Relaxed structures from a DFT study of a Si vacancy near the interface of SiO2 on Si(001) (model 3)

They can include metastable forms and reference structures, such as a clean host or a free molecule. Learned potentials proposed many of the starting structures, and made any amorphous part.

A periodic cell (H6O69Si132, charge +1, net moment 1 μB), relaxed in r2SCAN:
207
Lattice="10.8886 0 0 0 10.8886 0 0.5359 0.1607 30.0152" pbc="T T T"
O 2.821 8.142 0.147
O 8.356 2.643 0.282
Si 4.403 4.073 0.628
Si 1.681 7.056 0.627
Si 3.938 9.267 0.605
Si 7.482 7.319 0.748
Si 1.268 1.253 0.78
Si 7.289 1.507 0.819
Si 9.145 9.07 0.753
Si 9.476 3.651 0.954
Si 2.81 5.35 1.876
Si 5.586 8.158 1.908
Si 2.846 0.021 1.996
Si 8.355 5.468 1.981
Si 0.088 8.195 2.004
Si 5.689 2.738 2.053
Si 8.351 10.793 2.184
Si 10.898 2.387 2.397
Si 4.221 6.735 3.228
Si 4.239 1.385 3.339
Si 1.455 4.031 3.337
Si 1.513 9.514 3.314
Si 7.01 4.115 3.386
Si 9.706 6.777 3.389
Si 6.798 9.533 3.379
Si 9.704 0.903 3.859
Si 2.883 2.764 4.693
Si 0.159 5.425 4.736
Si 5.601 5.482 4.723
Si 2.87 8.146 4.667
Si 8.278 8.207 4.654
Si 5.534 0.038 4.758
Si 8.325 2.669 4.783
Si 9.635 9.79 5.781
Si 1.529 1.423 6.045
Si 1.495 6.842 6.049
Si 6.871 1.424 6.117
Si 9.67 4.081 6.09
Si 4.214 4.151 6.064
Si 6.951 6.862 6.07
Si 4.183 9.533 6.064
Si 11.003 8.349 7.241
Si 8.294 0.065 7.39
Si 0.142 2.726 7.432
Si 2.849 5.502 7.437
Si 8.306 5.478 7.408
Si 5.568 8.207 7.426
Si 2.822 10.911 7.401
Si 5.544 2.806 7.452
Si 9.675 6.917 8.667
Si 4.182 1.419 8.753
Si 9.649 1.391 8.799
Si 1.504 4.112 8.777
Si 6.946 4.139 8.796
Si 4.217 6.852 8.807
Si 1.453 9.572 8.752
Si 6.932 9.582 8.762
Si 5.552 0.085 10.107
Si 11.019 5.518 10.067
Si 2.824 8.226 10.133
Si 8.292 8.194 10.081
Si 2.859 2.763 10.152
Si 8.289 2.771 10.166
Si 5.59 5.489 10.161
Si 11.008 10.912 10.153
Si 1.506 1.389 11.494
Si 6.873 1.435 11.517
Si 4.24 4.118 11.518
Si 9.677 4.162 11.482
Si 1.495 6.812 11.48
Si 6.964 6.855 11.5
Si 9.619 9.53 11.469
Si 4.188 9.628 11.476
Si 11.05 2.768 12.815
Si 10.955 8.121 12.805
Si 5.574 8.262 12.78
Si 8.206 10.876 12.786
Si 2.85 0.072 12.917
Si 2.9 5.488 12.862
Si 8.319 5.493 12.889
Si 5.558 2.803 12.967
Si 9.59 1.362 14.03
Si 1.431 9.469 14.098
Si 1.558 4.09 14.2
Si 4.279 6.927 14.176
Si 6.878 9.556 14.236
Si 6.968 4.194 14.316
Si 9.658 6.825 14.308
Si 4.198 1.436 14.364
Si 10.877 10.79 15.35
Si 8.37 2.708 15.51
Si 2.812 8.207 15.496
Si 11.095 5.418 15.565
Si 5.762 5.791 15.626
Si 8.249 8.218 15.625
Si 3.038 3.002 15.737
Si 5.572 10.925 15.667
O 1.053 0.918 16.073
Si 10.102 3.677 16.763
Si 4.216 4.656 16.845
Si 7.259 1.18 16.909
Si 1.786 6.589 16.863
Si 3.996 9.647 16.888
Si 9.398 9.786 16.88
Si 0.811 2.034 17.225
O 2.326 2.637 17.225
Si 6.909 7.148 17.249
O 3.014 5.641 17.395
O 8.348 10.94 17.41
H 3.08 10.583 17.598
O 5.013 4.036 18.12
H 9.694 4.066 18.125
O 6.745 2.022 18.209
O 1.066 7.231 18.171
O 9.995 9.023 18.204
Si 5.372 8.544 18.386
O 11.182 1.236 18.533
Si 6.3 3.428 18.877
O 7.548 4.474 18.902
O 9.55 6.467 18.934
Si 10.614 7.701 18.93
Si 7.981 6.037 19.138
O 5.987 9.829 19.228
O 4.792 7.513 19.538
Si 10.91 1.246 20.126
O 5.824 3.142 20.377
O 11.052 8.137 20.422
O 9.322 1.183 20.497
O 4.662 0.794 20.736
O 0.66 2.612 20.67
O 7.732 6.313 20.736
Si 5.651 10.408 20.712
O 0.696 10.782 20.729
O 3.248 2.955 21.028
Si 4.585 7.665 21.148
Si 4.713 2.338 21.227
O 1.594 4.966 21.412
Si 10.934 9.441 21.373
O 7.034 10.9 21.359
O 3.063 7.249 21.497
O 4.927 9.206 21.535
Si 8.594 0.245 21.614
Si 1.773 3.346 21.573
O 9.35 9.702 21.616
O 5.546 6.696 22.008
Si 7.033 6.093 22.192
Si 2.341 6.066 22.331
O 6.981 4.531 22.642
O 5.221 2.493 22.761
O 0.784 9.168 22.774
O 8.751 0.931 23.062
O 1.498 2.824 23.076
O 3.468 5.225 23.14
O 1.354 6.7 23.436
O 7.762 6.902 23.397
Si 6.207 3.469 23.601
H 1.954 3.229 23.82
Si 0.683 8.073 23.953
O 10.044 7.76 24.299
Si 8.095 1.176 24.507
O 7.214 2.534 24.454
O 5.335 4.316 24.677
Si 3.924 5.09 24.673
Si 8.621 7.19 24.738
O 7.192 10.773 24.944
O 4.067 6.546 25.348
O 1.405 8.639 25.267
O 2.75 4.199 25.368
O 9.325 1.392 25.536
O 8.812 5.809 25.588
O 7.955 8.324 25.698
O 5.44 8.813 25.751
Si 6.894 9.524 25.94
H 2.864 10.601 25.926
O 0.765 2.647 26.169
Si 4.547 7.638 26.439
Si 2.166 9.424 26.45
Si 10.162 2.19 26.649
Si 2.044 3.51 26.644
O 9.355 3.553 27.017
Si 8.978 5.132 27.047
O 3.249 8.368 27.081
O 3.131 2.535 27.347
O 5.254 4.135 27.434
O 6.949 10.141 27.453
O 5.402 6.818 27.562
O 1.095 9.913 27.571
O 1.628 4.677 27.68
O 5.45 1.443 27.785
O 7.583 5.304 27.838
O 10.36 1.158 27.893
O 10.163 5.899 27.874
Si 4.575 2.78 28.024
Si 6.005 5.417 28.105
Si 6.182 0.192 28.519
Si 11.042 10.744 28.581
Si 0.592 5.402 28.676
O 9.928 9.737 29.213
H 7.731 7.255 29.329
O 5.069 10.181 29.298
O 1.368 6.653 29.359
O 7.246 0.809 29.573
O 4.401 3.07 29.615
O 5.752 5.329 29.718
O 11.034 4.323 29.802
O 1.002 0.324 29.877
H 2.292 2.474 29.908

A periodic cell (H6O69Si132, charge +2), relaxed in r2SCAN:
207
Lattice="10.8886 0 0 0 10.8886 0 0.5359 0.1607 30.0152" pbc="T T T"
O 2.835 8.137 0.148
O 8.358 2.649 0.28
Si 4.409 4.073 0.615
Si 1.69 7.052 0.613
Si 3.949 9.265 0.594
Si 7.488 7.322 0.738
Si 9.152 9.071 0.741
Si 1.27 1.251 0.767
Si 7.294 1.51 0.809
Si 9.478 3.66 0.941
Si 2.819 5.35 1.869
Si 5.597 8.162 1.905
Si 2.849 0.02 1.984
Si 5.692 2.74 2.047
Si 8.357 5.473 1.976
Si 0.094 8.192 1.994
Si 8.361 10.793 2.176
Si 10.905 2.399 2.383
Si 4.228 6.736 3.219
Si 4.247 1.376 3.329
Si 1.454 4.041 3.33
Si 1.53 9.5 3.294
Si 7.009 4.12 3.379
Si 9.712 6.778 3.382
Si 6.811 9.536 3.379
Si 9.7 0.935 3.845
Si 2.894 2.77 4.67
Si 0.163 5.43 4.736
Si 5.606 5.488 4.717
Si 2.875 8.14 4.661
Si 8.294 8.213 4.652
Si 5.543 0.04 4.756
Si 8.319 2.678 4.782
Si 9.642 9.785 5.811
Si 1.496 6.845 6.049
Si 6.872 1.426 6.119
Si 9.665 4.093 6.085
Si 4.221 4.162 6.074
Si 6.958 6.866 6.069
Si 4.194 9.525 6.052
Si 1.621 1.516 6.167
Si 11.004 8.342 7.252
Si 8.292 0.069 7.395
Si 2.847 5.506 7.438
Si 8.302 5.481 7.411
Si 5.571 8.204 7.426
Si 2.829 10.867 7.416
Si 10.997 2.738 7.455
Si 5.545 2.805 7.453
Si 9.668 6.915 8.677
Si 4.175 1.432 8.759
Si 9.638 1.382 8.819
Si 1.513 4.12 8.789
Si 6.944 4.142 8.8
Si 4.218 6.854 8.81
Si 1.44 9.559 8.773
Si 6.93 9.578 8.764
Si 5.544 0.074 10.108
Si 11.007 5.515 10.074
Si 2.822 8.219 10.142
Si 8.288 8.194 10.088
Si 2.849 2.759 10.165
Si 8.282 2.771 10.173
Si 5.585 5.488 10.164
Si 11.004 10.911 10.168
Si 1.5 1.385 11.508
Si 6.862 1.437 11.517
Si 4.238 4.119 11.523
Si 9.67 4.158 11.491
Si 1.494 6.805 11.484
Si 6.959 6.853 11.504
Si 9.613 9.527 11.477
Si 4.181 9.623 11.483
Si 11.044 2.766 12.825
Si 10.948 8.114 12.806
Si 5.569 8.257 12.783
Si 8.193 10.871 12.786
Si 2.847 0.07 12.926
Si 2.894 5.484 12.866
Si 8.314 5.491 12.893
Si 5.552 2.8 12.97
Si 9.571 1.365 14.03
Si 1.429 9.46 14.1
Si 1.553 4.093 14.207
Si 4.271 6.925 14.18
Si 6.867 9.553 14.241
Si 6.962 4.192 14.32
Si 9.654 6.82 14.312
Si 4.2 1.432 14.368
Si 10.867 10.786 15.341
Si 8.363 2.709 15.517
Si 2.809 8.204 15.502
Si 11.088 5.416 15.573
Si 5.762 5.793 15.624
Si 8.239 8.21 15.62
Si 3.032 2.997 15.736
Si 5.564 10.92 15.675
O 1.038 0.922 16.056
Si 10.099 3.674 16.77
Si 7.252 1.179 16.916
Si 4.213 4.655 16.854
Si 1.78 6.588 16.87
Si 3.987 9.647 16.895
Si 9.388 9.779 16.887
Si 0.805 2.027 17.226
O 2.325 2.626 17.219
Si 6.904 7.146 17.258
O 3.007 5.636 17.394
O 8.345 10.939 17.404
H 3.065 10.586 17.593
O 5.016 4.033 18.117
H 9.686 4.063 18.129
O 6.742 2.021 18.212
O 1.064 7.233 18.174
O 9.995 9.02 18.2
Si 5.364 8.546 18.395
O 11.178 1.22 18.525
Si 6.3 3.427 18.886
O 7.546 4.475 18.896
O 9.548 6.468 18.929
Si 10.613 7.701 18.939
Si 7.983 6.033 19.148
O 5.981 9.834 19.223
O 4.79 7.51 19.538
Si 10.913 1.242 20.124
O 5.822 3.145 20.382
O 11.05 8.14 20.426
O 9.325 1.181 20.492
O 0.665 2.616 20.645
O 4.665 0.796 20.738
O 7.732 6.311 20.738
Si 5.651 10.409 20.716
O 0.702 10.782 20.727
O 3.247 2.955 21.024
Si 4.71 2.339 21.233
Si 4.582 7.663 21.152
O 1.594 4.968 21.401
Si 10.94 9.445 21.381
O 7.04 10.895 21.353
O 3.06 7.249 21.495
O 4.928 9.204 21.532
Si 8.597 0.248 21.616
Si 1.77 3.347 21.563
O 9.357 9.707 21.625
O 5.545 6.692 22.005
Si 7.031 6.091 22.196
Si 2.339 6.064 22.328
O 6.982 4.528 22.641
O 5.218 2.495 22.765
O 0.795 9.168 22.777
O 8.747 0.944 23.058
O 1.482 2.822 23.062
O 3.467 5.224 23.136
O 1.351 6.695 23.433
O 7.759 6.903 23.398
Si 6.206 3.47 23.605
H 1.941 3.217 23.809
Si 0.685 8.069 23.952
O 10.043 7.763 24.291
Si 8.093 1.179 24.505
O 7.21 2.535 24.461
O 5.338 4.324 24.677
Si 3.923 5.092 24.668
Si 8.624 7.191 24.735
O 7.195 10.772 24.939
O 4.06 6.546 25.35
O 1.403 8.627 25.272
O 2.754 4.195 25.362
O 9.323 1.392 25.537
O 8.817 5.809 25.585
O 7.959 8.322 25.699
O 5.443 8.813 25.747
Si 6.898 9.522 25.932
H 2.862 10.601 25.911
O 0.767 2.643 26.164
Si 4.548 7.64 26.434
Si 2.169 9.423 26.443
Si 10.164 2.192 26.644
Si 2.047 3.506 26.635
O 9.362 3.555 27.02
Si 8.981 5.134 27.042
O 3.255 8.375 27.082
O 3.132 2.533 27.347
O 5.255 4.136 27.434
O 6.955 10.14 27.448
O 5.402 6.821 27.561
O 1.103 9.916 27.57
O 1.631 4.674 27.674
O 5.459 1.447 27.785
O 7.587 5.306 27.838
O 10.363 1.163 27.894
O 10.163 5.903 27.875
Si 4.577 2.78 28.016
Si 6.008 5.42 28.096
Si 6.19 0.192 28.508
Si 11.045 10.746 28.57
Si 0.596 5.404 28.663
O 9.93 9.737 29.206
H 7.734 7.254 29.321
O 5.077 10.183 29.295
O 1.376 6.654 29.351
O 7.251 0.803 29.575
O 4.403 3.068 29.612
O 5.756 5.331 29.715
O 11.043 4.333 29.803
O 0.997 0.319 29.88
H 2.296 2.474 29.9

A periodic cell (H6O69Si132, charge +2), relaxed in HSE06:
207
Lattice="10.8886 0 0 0 10.8886 0 0.5359 0.1607 30.0152" pbc="T T T"
O 2.842 8.123 0.176
O 8.356 2.648 0.316
Si 4.413 4.069 0.619
Si 1.702 7.033 0.63
Si 3.957 9.249 0.615
Si 1.265 1.242 0.784
Si 7.294 1.504 0.829
Si 7.497 7.315 0.77
Si 9.157 9.071 0.754
Si 9.477 3.652 0.978
Si 2.829 5.34 1.884
Si 5.601 8.153 1.925
Si 2.848 0.014 1.996
Si 8.357 5.465 2.006
Si 0.085 8.165 1.996
Si 5.689 2.734 2.055
Si 8.359 10.785 2.186
Si 10.907 2.378 2.409
Si 4.233 6.727 3.232
Si 4.25 1.368 3.343
Si 1.455 4.033 3.342
Si 1.56 9.441 3.265
Si 7.005 4.11 3.395
Si 9.712 6.77 3.403
Si 6.812 9.532 3.389
Si 9.69 0.911 3.867
Si 2.91 2.78 4.674
Si 0.17 5.425 4.745
Si 5.613 5.488 4.727
Si 2.884 8.124 4.68
Si 8.3 8.217 4.657
Si 5.55 0.038 4.765
Si 8.32 2.667 4.788
Si 9.646 9.802 5.805
Si 6.87 1.428 6.127
Si 9.662 4.093 6.084
Si 4.226 4.17 6.084
Si 1.494 6.84 6.06
Si 6.963 6.872 6.074
Si 4.2 9.525 6.054
Si 1.68 1.579 6.25
Si 11.004 8.349 7.245
Si 8.291 0.07 7.394
Si 2.849 5.509 7.444
Si 8.302 5.481 7.41
Si 5.571 8.203 7.429
Si 2.835 10.85 7.431
Si 5.546 2.809 7.455
Si 10.98 2.751 7.477
Si 9.666 6.922 8.667
Si 4.173 1.442 8.761
Si 9.63 1.378 8.827
Si 1.515 4.129 8.797
Si 6.944 4.144 8.8
Si 4.218 6.856 8.813
Si 1.432 9.555 8.78
Si 6.929 9.582 8.761
Si 5.542 0.076 10.101
Si 11.002 5.525 10.069
Si 2.82 8.218 10.142
Si 8.284 8.195 10.08
Si 2.845 2.761 10.165
Si 8.276 2.773 10.172
Si 5.585 5.489 10.16
Si 11 10.91 10.168
Si 1.496 1.386 11.501
Si 6.855 1.439 11.513
Si 4.235 4.121 11.517
Si 9.665 4.163 11.479
Si 1.489 6.807 11.484
Si 6.956 6.856 11.495
Si 9.607 9.525 11.471
Si 4.176 9.628 11.474
Si 11.037 2.769 12.806
Si 10.943 8.118 12.802
Si 5.563 8.26 12.769
Si 8.186 10.869 12.774
Si 2.843 0.07 12.915
Si 2.892 5.484 12.858
Si 8.307 5.493 12.879
Si 5.545 2.802 12.963
Si 9.573 1.364 14.008
Si 1.425 9.467 14.092
Si 1.546 4.088 14.187
Si 4.269 6.927 14.166
Si 6.86 9.551 14.226
Si 6.955 4.197 14.303
Si 9.642 6.823 14.298
Si 4.188 1.433 14.357
Si 10.856 10.788 15.33
Si 8.358 2.708 15.484
Si 11.084 5.417 15.541
Si 2.806 8.204 15.485
Si 5.753 5.793 15.613
Si 8.223 8.206 15.609
Si 3.018 2.997 15.723
Si 5.559 10.92 15.654
O 1.017 0.916 16.063
Si 10.088 3.68 16.733
Si 4.201 4.653 16.827
Si 1.772 6.585 16.844
Si 7.247 1.183 16.885
Si 3.989 9.643 16.877
Si 9.374 9.778 16.854
Si 0.789 2.035 17.214
O 2.305 2.629 17.198
Si 6.895 7.142 17.249
O 2.997 5.635 17.364
O 8.333 10.94 17.369
H 3.067 10.584 17.568
O 5.011 4.039 18.089
H 9.66 4.087 18.081
O 1.043 7.226 18.14
O 6.737 2.035 18.171
O 9.98 9.012 18.162
Si 5.359 8.543 18.385
O 11.161 1.261 18.529
Si 6.287 3.429 18.86
O 7.533 4.476 18.891
O 9.536 6.473 18.924
Si 10.601 7.704 18.909
Si 7.976 6.03 19.142
O 5.968 9.83 19.214
O 4.786 7.513 19.531
Si 10.902 1.259 20.125
O 5.8 3.133 20.349
O 11.049 8.159 20.387
O 9.318 1.193 20.504
O 4.657 0.787 20.728
O 0.654 2.621 20.667
O 7.736 6.298 20.737
Si 5.645 10.404 20.705
O 0.692 10.793 20.711
O 3.237 2.944 21.034
Si 4.586 7.662 21.143
Si 4.702 2.329 21.216
O 7.036 10.886 21.337
O 1.594 4.964 21.42
Si 10.934 9.452 21.352
O 3.07 7.236 21.49
O 4.924 9.203 21.524
Si 8.589 0.242 21.608
Si 1.766 3.344 21.577
O 9.353 9.707 21.598
O 5.558 6.703 21.997
Si 7.035 6.088 22.193
Si 2.341 6.067 22.332
O 6.965 4.529 22.642
O 5.227 2.482 22.741
O 0.782 9.17 22.75
O 8.732 0.912 23.061
O 1.485 2.82 23.075
O 3.461 5.23 23.149
O 1.358 6.715 23.428
O 7.766 6.884 23.404
Si 6.197 3.457 23.592
H 1.925 3.231 23.821
Si 0.681 8.085 23.935
O 10.045 7.768 24.282
O 7.205 2.526 24.444
Si 8.088 1.174 24.504
O 5.315 4.285 24.672
Si 3.921 5.084 24.674
Si 8.631 7.194 24.734
O 7.191 10.779 24.968
O 4.092 6.535 25.349
O 1.391 8.66 25.252
O 2.739 4.216 25.382
O 9.323 1.405 25.525
O 8.841 5.826 25.602
O 7.962 8.329 25.69
O 5.451 8.806 25.775
Si 6.901 9.522 25.948
H 2.87 10.602 25.926
O 0.77 2.64 26.175
Si 4.55 7.629 26.441
Si 2.166 9.422 26.436
Si 10.163 2.19 26.638
Si 2.046 3.503 26.646
O 9.364 3.555 27.018
Si 8.99 5.134 27.049
O 3.242 8.357 27.062
O 3.144 2.537 27.343
O 5.284 4.117 27.446
O 6.953 10.133 27.468
O 5.387 6.804 27.576
O 1.108 9.909 27.574
O 1.623 4.644 27.708
O 5.45 1.432 27.815
O 7.593 5.318 27.836
O 10.357 1.147 27.877
O 10.168 5.884 27.903
Si 4.582 2.775 28.025
Si 6.016 5.412 28.104
Si 6.193 0.184 28.53
Si 11.048 10.743 28.567
Si 0.597 5.385 28.692
O 9.945 9.735 29.224
O 5.091 10.175 29.33
O 1.387 6.63 29.375
H 7.747 7.235 29.356
O 7.251 0.804 29.593
O 4.393 3.076 29.616
O 5.768 5.319 29.722
O 11.043 4.331 29.846
O 0.998 0.338 29.869
H 2.323 2.474 29.949

A periodic cell (H6O69Si132, charge -1, net moment 1 μB), relaxed in HSE06:
207
Lattice="10.8886 0 0 0 10.8886 0 0.5359 0.1607 30.0152" pbc="T T T"
H 1.663 2.474 0.141
O 2.831 8.14 0.164
O 8.365 2.609 0.373
Si 1.713 7.019 0.649
Si 3.951 9.268 0.625
Si 4.432 4.031 0.676
Si 7.496 7.327 0.787
Si 9.151 9.083 0.816
Si 1.21 1.308 0.914
Si 7.383 1.413 0.969
Si 9.459 3.607 1.094
Si 2.855 5.352 1.898
Si 5.604 8.19 1.937
Si 8.336 5.477 2.027
Si 0.119 8.152 1.951
Si 2.849 10.897 1.958
Si 5.713 2.69 2.092
Si 8.603 10.803 2.367
Si 10.79 2.312 2.654
Si 4.204 1.38 3.347
Si 1.448 4.036 3.317
Si 4.185 6.813 3.256
Si 1.376 9.632 3.284
Si 6.925 4.196 3.405
Si 9.71 6.801 3.395
Si 6.871 9.586 3.358
Si 10.733 0.311 4.238
Si 2.796 8.238 4.608
Si 5.551 0.048 4.728
Si 2.838 2.757 4.699
Si 8.33 2.818 4.671
Si 0.18 5.454 4.723
Si 5.512 5.534 4.72
Si 8.257 8.197 4.665
Si 1.354 1.362 5.897
Si 9.62 9.708 5.863
Si 6.943 1.45 6.011
Si 1.502 6.878 6.028
Si 4.154 9.566 6.023
Si 4.186 4.137 6.051
Si 9.666 4.127 6.062
Si 6.915 6.864 6.06
Si 2.754 0.059 7.315
Si 10.982 8.305 7.27
Si 8.279 0.065 7.356
Si 11.018 2.739 7.377
Si 5.572 2.792 7.379
Si 2.836 5.511 7.408
Si 8.284 5.491 7.39
Si 5.531 8.23 7.394
Si 4.153 1.423 8.669
Si 1.47 4.124 8.732
Si 9.653 6.905 8.673
Si 1.445 9.582 8.714
Si 6.895 9.613 8.726
Si 9.633 1.407 8.754
Si 6.931 4.134 8.759
Si 4.198 6.863 8.777
Si 10.994 5.508 10.049
Si 8.263 8.216 10.041
Si 5.505 0.099 10.058
Si 2.849 2.776 10.085
Si 8.271 2.769 10.129
Si 5.576 5.493 10.115
Si 2.804 8.237 10.1
Si 10.991 10.923 10.102
Si 1.495 1.4 11.435
Si 1.47 6.821 11.444
Si 9.598 9.545 11.424
Si 4.163 9.638 11.439
Si 6.843 1.437 11.472
Si 4.219 4.125 11.467
Si 9.653 4.156 11.451
Si 6.943 6.866 11.455
Si 5.551 8.268 12.734
Si 8.184 10.882 12.743
Si 11.034 2.765 12.765
Si 2.883 5.495 12.813
Si 8.295 5.5 12.842
Si 10.93 8.136 12.764
Si 2.824 0.081 12.871
Si 5.531 2.809 12.92
Si 9.58 1.363 13.985
Si 1.538 4.094 14.143
Si 4.259 6.934 14.131
Si 1.406 9.486 14.062
Si 6.853 9.558 14.191
Si 4.172 1.44 14.319
Si 6.941 4.202 14.264
Si 9.629 6.834 14.26
Si 10.844 10.792 15.318
Si 8.347 2.712 15.446
Si 2.79 8.212 15.449
Si 11.075 5.424 15.5
Si 5.738 5.793 15.586
Si 8.209 8.21 15.587
Si 5.548 10.927 15.621
Si 3.006 3.009 15.684
O 1 0.885 16.11
Si 10.073 3.689 16.694
Si 7.238 1.189 16.85
Si 4.187 4.659 16.792
Si 1.76 6.589 16.804
Si 3.984 9.638 16.847
Si 9.356 9.78 16.823
Si 0.778 2.058 17.2
O 2.293 2.65 17.173
Si 6.881 7.141 17.226
O 2.985 5.644 17.347
O 8.319 10.946 17.36
H 3.074 10.568 17.57
H 9.652 4.098 18.046
O 6.727 2.041 18.149
O 4.99 4.047 18.073
O 1.027 7.224 18.113
O 9.961 9.02 18.149
Si 5.345 8.533 18.361
O 11.174 1.339 18.562
Si 6.271 3.434 18.829
O 7.517 4.479 18.892
O 9.525 6.481 18.93
Si 10.591 7.712 18.879
Si 7.959 6.039 19.128
O 5.949 9.822 19.206
O 4.78 7.516 19.537
Si 10.898 1.284 20.144
O 5.784 3.133 20.325
O 11.056 8.168 20.36
O 9.312 1.204 20.511
O 4.645 0.788 20.724
O 7.735 6.29 20.738
Si 5.633 10.403 20.687
O 0.681 10.803 20.708
O 0.637 2.625 20.755
O 3.229 2.947 21.043
Si 4.594 7.664 21.146
Si 4.7 2.333 21.204
Si 10.928 9.45 21.332
O 7.026 10.89 21.314
O 1.596 4.967 21.488
O 3.085 7.227 21.514
O 4.917 9.21 21.525
Si 8.579 0.235 21.596
Si 1.775 3.347 21.631
O 9.342 9.699 21.564
O 5.575 6.722 22.011
Si 7.048 6.09 22.201
Si 2.357 6.077 22.385
O 6.957 4.53 22.648
O 5.23 2.483 22.726
O 0.771 9.175 22.734
O 8.722 0.878 23.056
O 1.539 2.812 23.132
O 3.469 5.237 23.201
O 7.797 6.869 23.413
O 1.379 6.751 23.468
Si 6.196 3.449 23.596
H 1.942 3.247 23.887
Si 0.688 8.125 23.956
O 10.051 7.795 24.287
O 7.213 2.508 24.422
Si 8.094 1.154 24.509
O 5.315 4.255 24.685
Si 3.932 5.075 24.732
Si 8.649 7.195 24.758
O 7.194 10.766 24.977
O 1.396 8.736 25.251
O 2.741 4.22 25.434
O 4.139 6.53 25.377
O 9.35 1.399 25.487
O 8.889 5.837 25.618
O 7.965 8.329 25.695
O 5.465 8.81 25.85
Si 6.919 9.53 26.003
H 2.914 10.598 25.997
O 0.804 2.589 26.167
Si 4.565 7.618 26.5
Si 2.171 9.435 26.491
Si 10.183 2.167 26.631
Si 2.07 3.446 26.694
O 9.381 3.537 26.966
Si 9.019 5.116 27.069
O 3.224 8.322 27.067
O 3.203 2.479 27.322
O 5.289 4.103 27.456
O 7.025 10.167 27.491
O 5.398 6.78 27.616
O 1.111 9.923 27.608
O 1.608 4.529 27.781
O 7.601 5.293 27.805
O 10.336 1.122 27.852
O 5.532 1.442 27.884
O 10.202 5.823 27.93
Si 4.612 2.754 28.072
Si 6.033 5.38 28.146
Si 6.255 0.174 28.611
Si 11.053 10.768 28.624
Si 0.608 5.316 28.777
O 9.96 9.766 29.268
O 5.125 10.124 29.292
O 1.441 6.564 29.363
H 7.736 7.246 29.37
O 4.357 3.084 29.63
O 7.301 0.744 29.696
O 5.81 5.26 29.745
O 1.024 0.466 29.844
O 11.016 4.298 29.933
